Relaxed structures from a DFT study of cyclo[CH2CH2CH2CHCH] adsorbed on Ni/Si-terminated NiSi(010) (axes b < a < c)

They can include metastable forms and reference structures, such as a clean host or a free molecule. Learned potentials proposed many of the starting structures, and made any amorphous part.

A slab (C5H8Ni40Si40), relaxed in rev-vdW-DF2 with the first 32 atoms held:
93
Lattice="11.2008 0 0 -5.6004 10.3126 0 0 0 25" pbc="T T F"
Ni 1.742 0.04 6
Ni 7.342 0.04 6
Si -0.473 0.931 6
Si 5.128 0.931 6
Ni 1.058 2.618 6
Ni 6.659 2.618 6
Si 3.273 3.509 6
Si 8.873 3.509 6
Ni 1.742 5.196 6
Ni 7.343 5.196 6
Si -0.473 6.087 6
Si 5.128 6.087 6
Ni 1.058 7.774 6
Ni 6.659 7.774 6
Si -2.328 8.666 6
Si 3.273 8.666 6
Si 2.328 1.647 7.682
Si 7.928 1.647 7.682
Ni -1.058 2.538 7.682
Ni 4.542 2.538 7.682
Si 0.473 4.225 7.682
Si 6.073 4.225 7.682
Ni -1.742 5.117 7.682
Ni 3.858 5.117 7.682
Si -3.273 6.803 7.682
Si 2.328 6.803 7.682
Ni -1.058 7.695 7.682
Ni 4.542 7.695 7.682
Si 0.473 9.382 7.682
Si 6.073 9.382 7.682
Ni -1.742 10.273 7.682
Ni 3.858 10.273 7.682
Si -0.438 0.932 9.331
Si 8.833 3.521 9.314
Ni 7.324 5.212 9.35
Si -0.441 6.108 9.314
Ni 6.638 7.778 9.338
Si -2.339 8.681 9.346
Si 3.255 8.663 9.345
Ni 7.329 0.046 9.392
Ni 1.753 0.055 9.372
Si 5.125 0.939 9.361
Ni 1.087 2.632 9.384
Ni 6.641 2.629 9.351
Si 3.298 3.517 9.373
Ni 1.771 5.202 9.357
Si 5.104 6.071 9.381
Ni 1.063 7.795 9.36
Ni -1.069 2.554 10.931
Ni -1.734 5.142 10.935
Si 7.976 1.676 11.006
Si 0.431 4.265 10.986
Si -3.268 6.815 11.001
Si 2.339 6.769 11.049
Ni -1.08 7.689 10.997
Ni 4.514 7.681 11.026
Si 6.034 9.358 11.011
Ni 3.866 10.271 10.985
Si 2.38 1.667 11.077
Ni 4.545 2.534 11.072
Si 6.072 4.209 11.05
Ni 3.885 5.085 11.143
Si 0.427 9.382 11.069
Ni -1.717 10.284 11.055
Ni 1.7 0.06 12.522
Ni 7.351 0.107 12.509
Ni 0.988 2.685 12.482
Ni 7.396 5.239 12.534
Si -0.417 0.929 12.602
Ni 6.786 2.688 12.569
Ni 1.692 5.201 12.566
Ni 1.033 7.777 12.555
Ni 6.662 7.809 12.563
Si -2.432 8.637 12.611
Si 3.154 8.655 12.637
Si 5.219 0.999 12.737
Si 8.929 3.54 12.655
Si -0.45 6.034 12.671
Si 5.245 6.092 12.664
Si 3.176 3.443 12.798
H 5.909 3.51 14.336
C 4.323 1.278 14.436
H 3.457 0.6 14.494
C 3.869 2.766 14.472
C 5.082 3.459 15.094
H 3.013 2.862 15.172
H 6.245 0.658 15.329
H 4.897 4.497 15.41
C 5.286 1.1 15.649
C 5.503 2.517 16.227
H 4.858 0.414 16.394
H 6.538 2.688 16.556
H 4.846 2.681 17.096

A slab (C5H8Ni40Si40), relaxed in rev-vdW-DF2 with the first 32 atoms held:
93
Lattice="11.2008 0 0 -5.6004 10.3126 0 0 0 25" pbc="T T F"
Ni 1.742 0.04 6
Ni 7.342 0.04 6
Si -0.473 0.931 6
Si 5.128 0.931 6
Ni 1.058 2.618 6
Ni 6.659 2.618 6
Si 3.273 3.509 6
Si 8.873 3.509 6
Ni 1.742 5.196 6
Ni 7.343 5.196 6
Si -0.473 6.087 6
Si 5.128 6.087 6
Ni 1.058 7.774 6
Ni 6.659 7.774 6
Si -2.328 8.666 6
Si 3.273 8.666 6
Si 2.328 1.647 7.682
Si 7.928 1.647 7.682
Ni -1.058 2.538 7.682
Ni 4.542 2.538 7.682
Si 0.473 4.225 7.682
Si 6.073 4.225 7.682
Ni -1.742 5.117 7.682
Ni 3.858 5.117 7.682
Si -3.273 6.803 7.682
Si 2.328 6.803 7.682
Ni -1.058 7.695 7.682
Ni 4.542 7.695 7.682
Si 0.473 9.382 7.682
Si 6.073 9.382 7.682
Ni -1.742 10.273 7.682
Ni 3.858 10.273 7.682
Ni 1.768 0.046 9.347
Si -0.416 0.942 9.3
Si 8.839 3.537 9.309
Ni 1.766 5.195 9.337
Si 5.147 6.082 9.346
Si 3.233 8.656 9.326
Ni 7.313 0.049 9.377
Si 5.102 0.942 9.376
Ni 1.086 2.638 9.353
Ni 6.628 2.628 9.354
Si 3.303 3.489 9.388
Ni 7.337 5.215 9.365
Si -0.465 6.111 9.352
Ni 1.044 7.793 9.376
Ni 6.678 7.785 9.394
Si -2.316 8.669 9.367
Ni -1.065 2.565 10.906
Ni 3.871 10.288 10.891
Si 7.973 1.687 10.972
Si 0.463 4.247 10.997
Ni -1.72 5.119 11.002
Ni 3.886 5.098 11.034
Si 2.366 6.777 11.014
Ni 4.536 7.684 10.977
Si 6.018 9.416 10.999
Si 2.313 1.614 11.068
Si 6.06 4.179 11.051
Si -3.232 6.806 11.079
Ni -1.088 7.716 11.083
Si 0.433 9.401 11.082
Ni -1.742 10.271 11.077
Ni 4.511 2.496 11.165
Ni 7.454 0.103 12.473
Ni 0.969 2.658 12.529
Ni 1.113 7.799 12.527
Ni 6.632 7.849 12.504
Ni 1.56 0.114 12.598
Si 10.607 0.972 12.648
Ni 6.727 2.617 12.564
Ni 1.732 5.231 12.567
Ni 7.372 5.183 12.552
Si -0.37 6.072 12.623
Si 5.254 6.072 12.625
Si 3.24 8.65 12.614
Si 8.873 3.438 12.674
Si 3.117 3.493 12.663
Si -2.449 8.761 12.744
Si 5.26 0.849 12.79
C 4.662 0.159 14.502
C -1.607 9.059 14.47
H 1.743 0.334 14.643
H -0.861 8.264 14.626
H 3.462 2.024 14.803
H 5.62 0.078 15.047
C 3.689 1.069 15.31
C 2.429 0.228 15.528
H -3.458 8.353 15.465
C -2.661 9.104 15.591
H 4.146 1.334 16.277
H 1.831 0.54 16.397
H -2.179 8.921 16.568

A slab (C5H8Ni40Si40), relaxed in rev-vdW-DF2 with the first 32 atoms held:
93
Lattice="11.2008 0 0 -5.6004 10.3126 0 0 0 25" pbc="T T F"
Ni 1.742 0.04 6
Ni 7.342 0.04 6
Si -0.473 0.931 6
Si 5.128 0.931 6
Ni 1.058 2.618 6
Ni 6.659 2.618 6
Si 3.273 3.509 6
Si 8.873 3.509 6
Ni 1.742 5.196 6
Ni 7.343 5.196 6
Si -0.473 6.087 6
Si 5.128 6.087 6
Ni 1.058 7.774 6
Ni 6.659 7.774 6
Si -2.328 8.666 6
Si 3.273 8.666 6
Si 2.328 1.647 7.682
Si 7.928 1.647 7.682
Ni -1.058 2.538 7.682
Ni 4.542 2.538 7.682
Si 0.473 4.225 7.682
Si 6.073 4.225 7.682
Ni -1.742 5.117 7.682
Ni 3.858 5.117 7.682
Si -3.273 6.803 7.682
Si 2.328 6.803 7.682
Ni -1.058 7.695 7.682
Ni 4.542 7.695 7.682
Si 0.473 9.382 7.682
Si 6.073 9.382 7.682
Ni -1.742 10.273 7.682
Ni 3.858 10.273 7.682
Ni 1.762 0.044 9.343
Si 5.144 0.927 9.346
Si -0.459 0.956 9.349
Si 3.237 3.506 9.334
Si 5.17 6.1 9.31
Ni 6.68 7.795 9.342
Si 3.246 8.681 9.315
Ni 7.34 0.055 9.355
Ni 1.047 2.637 9.373
Ni 6.674 2.624 9.385
Si 8.885 3.51 9.369
Ni 1.715 5.204 9.387
Ni 7.362 5.202 9.356
Si -0.492 6.096 9.372
Ni 1.033 7.785 9.356
Si -2.302 8.656 9.38
Ni 3.867 5.134 10.928
Ni 4.537 7.713 10.941
Si 2.35 1.63 11.033
Ni 4.526 2.527 10.988
Si 6.01 4.239 10.987
Si -3.26 6.805 11.046
Si 2.37 6.846 10.986
Si 0.461 9.356 11.042
Si 6.074 9.378 11.001
Ni -1.719 10.266 11.033
Ni 3.879 10.266 10.982
Si 7.97 1.645 11.064
Ni -1.085 2.548 11.094
Si 0.422 4.235 11.081
Ni -1.741 5.114 11.062
Ni -1.079 7.672 11.136
Ni 6.655 2.689 12.505
Ni 1.807 5.265 12.475
Ni 7.217 5.257 12.511
Ni 7.37 0.042 12.555
Ni 1.735 0.06 12.568
Si -0.376 0.884 12.6
Si 5.248 0.923 12.634
Ni 1.094 2.644 12.565
Si 3.223 3.514 12.616
Ni 1.114 7.795 12.56
Ni 6.616 7.807 12.552
Si 5.085 6.106 12.653
Si 3.261 8.613 12.68
Si -2.435 8.653 12.697
Si 8.786 3.589 12.764
Si -0.381 6.046 12.771
H 0.281 3.083 14.461
C -1.678 4.042 14.493
C -1.132 5.507 14.471
H -1.964 6.211 14.651
C -0.566 3.247 15.175
H 8.635 4.01 15.155
H 0.941 5.759 15.184
H -0.882 2.251 15.522
C -0.063 5.571 15.606
C -0.087 4.187 16.284
H -0.269 6.392 16.308
H 0.892 3.9 16.695
H -0.815 4.175 17.112

A slab (C5H8Ni40Si40), relaxed in rev-vdW-DF2 with the first 32 atoms held:
93
Lattice="11.2008 0 0 -5.6004 10.3126 0 0 0 25" pbc="T T F"
Ni 1.742 0.04 6
Ni 7.342 0.04 6
Si -0.473 0.931 6
Si 5.128 0.931 6
Ni 1.058 2.618 6
Ni 6.659 2.618 6
Si 3.273 3.509 6
Si 8.873 3.509 6
Ni 1.742 5.196 6
Ni 7.343 5.196 6
Si -0.473 6.087 6
Si 5.128 6.087 6
Ni 1.058 7.774 6
Ni 6.659 7.774 6
Si -2.328 8.666 6
Si 3.273 8.666 6
Si 2.328 1.647 7.682
Si 7.928 1.647 7.682
Ni -1.058 2.538 7.682
Ni 4.542 2.538 7.682
Si 0.473 4.225 7.682
Si 6.073 4.225 7.682
Ni -1.742 5.117 7.682
Ni 3.858 5.117 7.682
Si -3.273 6.803 7.682
Si 2.328 6.803 7.682
Ni -1.058 7.695 7.682
Ni 4.542 7.695 7.682
Si 0.473 9.382 7.682
Si 6.073 9.382 7.682
Ni -1.742 10.273 7.682
Ni 3.858 10.273 7.682
Si 5.17 0.944 9.31
Ni 6.68 2.638 9.342
Si 3.246 3.525 9.315
Ni 7.363 5.201 9.343
Si -0.457 6.084 9.346
Si 5.141 6.112 9.349
Si -2.362 8.663 9.334
Ni 1.715 0.048 9.387
Ni 7.361 0.046 9.356
Si -0.492 0.941 9.372
Ni 1.034 2.629 9.356
Si 8.899 3.5 9.38
Ni 1.74 5.211 9.355
Ni 1.073 7.78 9.385
Ni 6.648 7.793 9.373
Si 3.284 8.666 9.368
Ni 4.537 2.557 10.941
Ni -1.733 10.291 10.929
Si 7.942 1.649 11.046
Si 2.37 1.69 10.987
Si 0.461 4.199 11.042
Si 6.074 4.223 11.001
Ni -1.718 5.11 11.033
Ni 3.879 5.109 10.982
Si -3.251 6.785 11.033
Ni -1.074 7.683 10.99
Si 0.409 9.395 10.987
Ni -1.079 2.516 11.135
Si 2.37 6.801 11.064
Ni 4.516 7.704 11.092
Si 6.022 9.391 11.081
Ni 3.86 10.271 11.061
Ni 1.806 0.11 12.475
Ni 7.218 0.102 12.51
Ni 1.056 7.846 12.504
Ni 1.114 2.639 12.56
Ni 6.616 2.652 12.552
Ni 1.77 5.198 12.555
Ni 7.334 5.216 12.568
Si 5.223 6.04 12.602
Si -0.351 6.08 12.633
Ni 6.692 7.8 12.564
Si -2.381 8.67 12.615
Si 5.087 0.951 12.653
Si 3.261 3.457 12.68
Si 8.766 3.497 12.698
Si -0.382 0.89 12.772
Si 3.187 8.745 12.762
C 10.07 0.348 14.471
H 5.878 8.232 14.481
C 3.919 9.197 14.493
H 9.241 1.054 14.656
H 0.949 0.571 15.176
C 5.024 8.4 15.185
H 3.028 9.169 15.151
H 4.7 7.408 15.535
C -0.057 0.407 15.603
H -0.245 1.242 16.295
C 5.496 9.344 16.294
H -4.735 9.052 16.723
H 4.755 9.346 17.111
